Relaxed surfaces of Mn2GeC (P63/mmc)

Miller indices refer to the conventional cell with roughly a = 2.9 Å, c = 12.0 Å. A slab's termination, or an adsorbate's site, needn't be the most stable one. Unless it was free, the lattice is the bulk crystal's, which may come from another functional.

A (10-10) slab (8 C, 8 Ge and 16 Mn atoms), relaxed in r2SCAN:
32
Lattice="2.9578 0 0 0 11.8442 0 0 0 25.38" pbc="T T F"
Ge 1.479 2.96 7.148
Mn 0 0.989 8.005
Mn 0 4.93 8.007
C 1.479 5.947 8.814
C 1.479 11.817 8.814
Ge 0 2.96 9.684
Mn 0 6.941 9.696
Mn 0 10.824 9.696
Ge 1.479 8.882 10.357
Mn 1.479 1.042 10.574
Mn 1.479 4.879 10.576
C 0 0.041 11.444
C 0 5.88 11.445
Mn 1.479 6.944 12.222
Mn 1.479 10.822 12.222
Ge 1.479 2.96 12.373
Ge 0 8.882 13.007
Mn 0 1.022 13.158
Mn 0 4.9 13.158
C 1.479 5.963 13.936
C 1.479 11.802 13.935
Mn 0 6.964 14.806
Mn 0 10.801 14.804
Ge 0 2.96 15.023
Mn 1.479 1.019 15.684
Mn 1.479 4.902 15.684
Ge 1.479 8.882 15.696
C 0 0.025 16.566
C 0 5.894 16.566
Mn 1.479 6.911 17.375
Mn 1.479 10.852 17.373
Ge 0 8.883 18.232

A (10-11) slab (10 C, 10 Ge and 20 Mn atoms, net moment 1.4 μB), relaxed in r2SCAN with the first 15 atoms held:
40
Lattice="2.9578 0 0 1.4789 12.118 0 0 0 27.6424" pbc="T T F"
Ge 1.479 7.78 11.73
C 2.958 4.705 11.939
Ge 1.479 1.631 12.147
Mn 1.479 11.683 12.574
Mn 1.479 5.534 12.991
C 2.958 10.494 13.19
Mn 2.958 3.335 13.39
Mn 1.479 9.304 13.807
Ge 2.958 7.239 14.234
C 1.479 4.164 14.442
Ge 2.958 1.089 14.651
Mn 2.958 11.142 15.078
Mn 2.958 4.993 15.495
C 1.479 9.952 15.694
Mn 1.479 2.794 15.893
Ge 1.479 2.632 7.156
Mn 2.958 0.494 7.573
C 2.958 11.44 8.158
Mn 2.958 4.391 8.41
Mn 1.479 10.286 8.83
Ge 2.958 8.253 9.158
C 1.479 5.242 9.413
Ge 2.958 2.14 9.619
Mn 1.479 0.052 10.075
Mn 2.958 6.094 10.422
C 1.479 11.026 10.734
Mn 1.479 3.892 10.908
Mn 2.958 9.839 11.316
Mn 2.958 8.768 16.316
Ge 1.479 6.697 16.788
C 2.958 3.645 16.942
Ge 1.479 0.528 17.346
Mn 1.479 10.601 17.588
Mn 1.479 4.52 17.994
Mn 2.958 2.346 18.33
C 2.958 9.471 18.251
Mn 1.479 8.294 18.838
C 1.479 3.015 19.384
Ge 2.958 6.254 19.56
Mn 2.958 3.92 20.376

A (10-12) slab (10 C, 10 Ge and 20 Mn atoms), relaxed in r2SCAN:
40
Lattice="2.9578 0 0 0 12.9047 0 0 0 26.0713" pbc="T T F"
Mn 0 3.627 7.191
Ge 0 1.211 7.689
Mn 1.479 11.972 7.937
C 1.479 4.358 8.309
C 0 10.721 8.28
Ge 0 7.388 8.613
Mn 1.479 9.466 8.74
Mn 0 4.981 9.421
Mn 1.479 2.731 9.501
Ge 1.479 0.328 10.233
Mn 0 11.11 10.305
C 0 3.356 10.658
C 1.479 9.861 10.745
Ge 1.479 6.484 10.938
Mn 0 8.575 11.062
Mn 0 1.771 11.849
Mn 1.479 4.023 11.838
Mn 1.479 10.12 12.683
Ge 0 12.236 12.657
C 1.479 2.379 13.03
C 0 8.831 13.03
Ge 0 5.427 13.404
Mn 1.479 7.543 13.378
Mn 1.479 0.735 14.222
Mn 0 2.987 14.212
Mn 0 9.088 14.998
Ge 1.479 11.179 15.122
C 1.479 7.802 15.315
C 0 1.403 15.403
Ge 1.479 4.429 15.828
Mn 0 6.553 15.755
Mn 1.479 2.026 16.56
Mn 0 12.682 16.639
Mn 1.479 8.197 17.321
Ge 0 10.275 17.447
C 1.479 0.398 17.751
C 0 6.942 17.78
Mn 1.479 5.691 18.123
Ge 0 3.548 18.372
Mn 0 1.131 18.868

A (20-21) slab (16 C, 16 Ge and 32 Mn atoms, net moment 1.1 μB), relaxed in r2SCAN with the first 28 atoms held:
64
Lattice="2.9578 0 0 1.4789 23.8265 0 0 0 26.1694" pbc="T T F"
Mn 1.479 16.178 10.96
Ge 1.479 2.301 11.177
C 2.958 11.225 11.283
Ge 1.479 20.148 11.389
Mn 1.479 6.272 11.606
Mn 2.958 0.292 11.819
C 2.958 17.113 11.92
Mn 1.479 10.106 12.021
Mn 2.958 4.127 12.233
Ge 1.479 14.077 12.45
C 2.958 23 12.557
Ge 2.958 8.097 12.663
Mn 1.479 18.047 12.88
Mn 2.958 12.068 13.092
C 1.479 5.062 13.193
Mn 1.479 21.882 13.294
Mn 2.958 15.902 13.507
Ge 2.958 2.026 13.724
C 1.479 10.949 13.83
Ge 2.958 19.873 13.936
Mn 2.958 5.996 14.153
Mn 1.479 0.017 14.365
C 1.479 16.837 14.467
Mn 2.958 9.831 14.568
Mn 1.479 3.852 14.78
Ge 2.958 13.801 14.997
C 1.479 22.725 15.103
Ge 1.479 7.822 15.209
Mn 2.958 4.66 7.264
Ge 1.479 14.631 7.366
Mn 2.958 12.558 7.994
C 1.479 5.669 8.154
Ge 2.958 2.435 8.348
Mn 2.958 16.523 8.43
C 1.479 11.441 8.681
Mn 2.958 6.447 9.129
Mn 1.479 0.479 9.275
C 1.479 17.461 9.339
Mn 2.958 10.361 9.452
Mn 1.479 4.322 9.702
Ge 1.479 8.355 9.946
Ge 2.958 14.352 9.859
C 1.479 23.195 9.978
Mn 2.958 18.348 10.334
Mn 1.479 12.318 10.537
C 2.958 5.309 10.653
Mn 2.958 22.139 10.766
Mn 2.958 17.744 15.43
Mn 1.479 11.823 15.645
C 2.958 4.754 15.731
Mn 2.958 21.651 15.86
Mn 1.479 15.588 16.069
Ge 1.479 1.84 16.323
C 2.958 10.736 16.425
Ge 1.479 19.611 16.521
Mn 1.479 5.679 16.674
Mn 1.479 23.67 16.894
Mn 1.479 9.627 17.103
C 2.958 16.498 17.059
Ge 2.958 7.557 17.727
C 2.958 22.583 17.686
Mn 1.479 17.451 17.949
Mn 1.479 21.469 18.374
Ge 2.958 19.37 18.984

A (20-23) slab (18 C, 18 Ge and 36 Mn atoms, net moment 0.4 μB), relaxed in r2SCAN with the first 25 atoms held:
72
Lattice="2.9578 0 0 1.4789 24.9037 0 0 0 26.4767" pbc="T T F"
C 2.958 22.532 11.316
Mn 1.479 4.771 11.838
Ge 2.958 13.029 11.824
Mn 1.479 21.287 11.81
C 1.479 16.109 11.926
Mn 2.958 2.543 12.013
Mn 1.479 10.931 12.041
Ge 2.958 19.189 12.027
C 2.958 9.685 12.535
Ge 2.958 0.182 13.042
Mn 1.479 8.44 13.028
C 1.479 3.262 13.144
Mn 2.958 16.828 13.056
Ge 2.958 6.342 13.245
Mn 1.479 14.6 13.231
Mn 2.958 22.988 13.259
C 1.479 21.742 13.753
Mn 2.958 20.496 14.247
Mn 2.958 3.98 14.275
Ge 1.479 12.238 14.261
Mn 1.479 1.753 14.45
C 2.958 15.318 14.362
Mn 2.958 10.141 14.478
Ge 1.479 18.398 14.464
C 1.479 8.895 14.971
Mn 2.958 4.044 7.276
Ge 2.958 1.639 7.863
C 1.479 4.871 8.337
Mn 1.479 16.101 8.441
Mn 2.958 24.423 8.356
C 1.479 23.196 8.814
Ge 1.479 13.743 9.174
Mn 2.958 5.441 9.446
Mn 2.958 21.986 9.374
C 2.958 16.912 9.508
Ge 1.479 19.916 9.511
Mn 1.479 3.242 9.583
Mn 2.958 11.614 9.587
C 1.479 10.341 10.071
Ge 1.479 0.956 10.556
Ge 1.479 7.158 10.617
Mn 2.958 9.233 10.648
Mn 1.479 17.619 10.564
C 2.958 4.026 10.71
Mn 2.958 15.379 10.821
Mn 1.479 23.745 10.794
Mn 2.958 7.684 15.5
Mn 1.479 16.026 15.468
C 2.958 2.51 15.581
Ge 2.958 24.29 15.581
Ge 1.479 5.571 15.739
Mn 2.958 13.785 15.731
Mn 1.479 22.204 15.688
C 2.958 20.965 16.143
Mn 1.479 3.235 16.683
Mn 1.479 19.764 16.689
Ge 2.958 11.508 16.782
C 1.479 14.528 16.82
Mn 1.479 9.454 16.922
Ge 2.958 17.642 16.927
Mn 2.958 1.005 16.962
C 2.958 8.241 17.481
Mn 1.479 7.019 17.924
Mn 2.958 15.277 17.905
C 1.479 1.723 18.013
Ge 1.479 23.606 18.013
Mn 2.958 21.528 18.113
Ge 2.958 4.905 18.349
C 1.479 20.303 18.667
Mn 2.958 2.541 19.072
Mn 2.958 19.079 19.126
Ge 1.479 16.909 19.329
